Relaxed structures from a DFT study of the reaction Cl* + H* → HCl(g) (recombinative desorption) at two bonded surface atoms (Ge-Cl and Ge-H) on otherwise H-covered Ge(110)

They can include metastable forms and reference structures, such as a clean host or a free molecule. Learned potentials proposed many of the starting structures, and made any amorphous part.

A slab (ClGe60H23), relaxed in r2SCAN+rVV10 with the first 24 atoms held:
84
Lattice="12.0007 0 0 0 11.3144 0 0 0 25" pbc="T T F"
H 0 0.889 6
H 4 0.889 6
H 8.001 0.889 6
H 2 3.354 6
H 6 3.354 6
H 10.001 3.354 6
H 0 6.546 6
H 4 6.546 6
H 8.001 6.546 6
H 2 9.011 6
H 6 9.011 6
H 10.001 9.011 6
Ge 0 0 7.257
Ge 4 0 7.257
Ge 8.001 0 7.257
Ge 2 4.243 7.257
Ge 6 4.243 7.257
Ge 10.001 4.243 7.257
Ge 0 5.657 7.257
Ge 4 5.657 7.257
Ge 8.001 5.657 7.257
Ge 2 9.9 7.257
Ge 6 9.9 7.257
Ge 10.001 9.9 7.257
Ge -0.001 1.415 9.235
Ge 4 1.414 9.238
Ge 8.001 1.415 9.236
Ge 2 2.827 9.236
Ge 6 2.827 9.236
Ge 10 2.828 9.236
Ge 0.001 7.073 9.236
Ge 4 7.076 9.233
Ge 7.999 7.073 9.236
Ge 2 8.486 9.239
Ge 6.001 8.486 9.239
Ge 10.001 8.482 9.235
Ge 2 4.243 11.227
Ge 6 4.243 11.227
Ge 10 4.249 11.224
Ge 0.001 5.661 11.229
Ge 4 5.659 11.224
Ge 7.999 5.661 11.229
Ge 1.999 9.897 11.234
Ge 6.001 9.897 11.234
Ge 10 9.893 11.227
Ge 4 11.312 11.23
Ge 8.003 11.311 11.224
Ge 11.998 11.312 11.224
Ge 4 1.403 13.229
Ge 8.01 1.414 13.211
Ge 11.991 1.415 13.211
Ge 1.998 2.815 13.211
Ge 6.002 2.815 13.211
Ge 10 2.838 13.215
Ge -0.001 7.071 13.226
Ge 4 7.092 13.211
Ge 8 7.072 13.226
Ge 1.992 8.495 13.239
Ge 6.007 8.495 13.24
Ge 10 8.487 13.227
Ge 4 5.579 15.126
Ge 8.004 -0.001 15.186
Ge 11.997 0 15.187
Ge 1.973 4.233 15.193
Ge 6.026 4.234 15.191
Ge 10 4.258 15.196
Ge 8.004 5.646 15.2
Ge 11.997 5.646 15.202
Ge 1.988 9.925 15.213
Ge 6.011 9.926 15.213
Ge 10 9.927 15.193
Ge 3.999 11.294 15.209
H 8.015 0.905 16.432
H 11.985 0.906 16.433
H 10 3.355 16.444
H 10 9.033 16.447
H 4 0.891 16.451
H 2.006 3.352 16.453
H 5.995 3.352 16.452
H 0.006 6.535 16.457
H 7.994 6.535 16.456
H 1.95 9.04 16.466
H 6.049 9.042 16.467
Cl 3.999 6.824 16.947

A slab (Ge60H22), relaxed in r2SCAN+rVV10 with the first 24 atoms held:
82
Lattice="12.0007 0 0 0 11.3144 0 0 0 25" pbc="T T F"
H 0 0.889 6
H 4 0.889 6
H 8.001 0.889 6
H 2 3.354 6
H 6 3.354 6
H 10.001 3.354 6
H 0 6.546 6
H 4 6.546 6
H 8.001 6.546 6
H 2 9.011 6
H 6 9.011 6
H 10.001 9.011 6
Ge 0 0 7.257
Ge 4 0 7.257
Ge 8.001 0 7.257
Ge 2 4.243 7.257
Ge 6 4.243 7.257
Ge 10.001 4.243 7.257
Ge 0 5.657 7.257
Ge 4 5.657 7.257
Ge 8.001 5.657 7.257
Ge 2 9.9 7.257
Ge 6 9.9 7.257
Ge 10.001 9.9 7.257
Ge 4.007 1.415 9.235
Ge 7.991 1.411 9.241
Ge 11.997 1.415 9.236
Ge 1.999 2.817 9.229
Ge 6 2.835 9.238
Ge 9.995 2.826 9.238
Ge 0.001 7.079 9.228
Ge 4.002 7.074 9.242
Ge 8.003 7.074 9.237
Ge 2.004 8.486 9.236
Ge 6.002 8.485 9.239
Ge 10.001 8.49 9.239
Ge 0.011 0.01 11.234
Ge 4.011 0.001 11.227
Ge 7.989 0.002 11.243
Ge 6 4.246 11.231
Ge 9.997 4.249 11.223
Ge 2.007 4.259 11.207
Ge 7.997 5.666 11.231
Ge 11.999 5.665 11.218
Ge 2.011 9.905 11.224
Ge 5.991 9.875 11.247
Ge 10 9.917 11.225
Ge 4.004 5.669 11.251
Ge 0.003 1.432 13.229
Ge 4.04 1.418 13.216
Ge 7.995 1.43 13.23
Ge 2.033 2.819 13.223
Ge 10.007 2.837 13.215
Ge 6.012 2.869 13.245
Ge 7.996 7.066 13.235
Ge 11.987 7.119 13.179
Ge 2.006 8.494 13.217
Ge 9.972 8.509 13.216
Ge 3.944 6.999 13.313
Ge 5.97 8.448 13.251
Ge 2.23 4.625 14.84
Ge 0.05 5.659 15.144
Ge 5.943 4.327 15.2
Ge 10.04 4.272 15.178
Ge 8.014 5.626 15.199
Ge 1.998 9.923 15.189
Ge 5.997 9.908 15.204
Ge 9.997 9.929 15.193
Ge 0.001 11.309 15.193
Ge 4.002 11.302 15.189
Ge 7.993 11.305 15.195
Ge 4.094 5.95 15.652
H 0.003 0.897 16.443
H 3.995 0.899 16.432
H 6.057 3.377 16.415
H 10.082 3.386 16.437
H 8.05 6.546 16.436
H 0.101 6.569 16.385
H 1.998 9.029 16.442
H 10.006 9.027 16.442
H 7.985 0.878 16.455
H 6.002 9.038 16.474

A slab (Ge60H22), relaxed in r2SCAN+rVV10 with the first 24 atoms held:
82
Lattice="12.0007 0 0 0 11.3144 0 0 0 25" pbc="T T F"
H 0 0.889 6
H 4 0.889 6
H 8.001 0.889 6
H 2 3.354 6
H 6 3.354 6
H 10.001 3.354 6
H 0 6.546 6
H 4 6.546 6
H 8.001 6.546 6
H 2 9.011 6
H 6 9.011 6
H 10.001 9.011 6
Ge 0 0 7.257
Ge 4 0 7.257
Ge 8.001 0 7.257
Ge 2 4.243 7.257
Ge 6 4.243 7.257
Ge 10.001 4.243 7.257
Ge 0 5.657 7.257
Ge 4 5.657 7.257
Ge 8.001 5.657 7.257
Ge 2 9.9 7.257
Ge 6 9.9 7.257
Ge 10.001 9.9 7.257
Ge 3.996 1.414 9.236
Ge 8 1.41 9.239
Ge 11.998 1.415 9.238
Ge 1.998 2.827 9.243
Ge 5.999 2.821 9.228
Ge 9.998 2.826 9.237
Ge 0.001 7.066 9.238
Ge 4.001 7.083 9.229
Ge 8.006 7.074 9.238
Ge 1.994 8.486 9.235
Ge 6.004 8.485 9.236
Ge 10.01 8.489 9.241
Ge 0.009 0.026 11.247
Ge 6.002 4.236 11.218
Ge 10.004 4.234 11.231
Ge 3.993 5.642 11.207
Ge 0 5.654 11.231
Ge 8.004 5.652 11.223
Ge 1.989 9.899 11.227
Ge 5.989 9.891 11.234
Ge 10.011 9.898 11.243
Ge 3.99 11.309 11.224
Ge 8 11.298 11.225
Ge 1.996 4.231 11.251
Ge 3.995 1.406 13.217
Ge 8.029 1.392 13.216
Ge 6.014 2.781 13.179
Ge 10.005 2.835 13.235
Ge 11.989 7.031 13.245
Ge 3.967 7.081 13.223
Ge 7.994 7.063 13.215
Ge 1.96 8.482 13.216
Ge 5.998 8.469 13.229
Ge 10.006 8.471 13.23
Ge 0.031 1.453 13.25
Ge 2.057 2.902 13.313
Ge 3.771 5.275 14.84
Ge 5.95 4.241 15.144
Ge 9.987 4.275 15.199
Ge 0.057 5.574 15.2
Ge 7.961 5.629 15.178
Ge 1.998 9.913 15.188
Ge 5.999 9.906 15.193
Ge 10.009 9.91 15.195
Ge 0.004 11.307 15.203
Ge 4.002 11.292 15.189
Ge 8.004 11.286 15.193
Ge 1.906 3.951 15.651
H 4.003 0.871 16.442
H 7.995 0.874 16.442
H 5.9 3.331 16.385
H 9.952 3.355 16.436
H 7.919 6.514 16.437
H 11.945 6.523 16.415
H 2.006 9.002 16.432
H 5.997 9.004 16.443
H -0.001 0.863 16.473
H 10.017 9.023 16.455
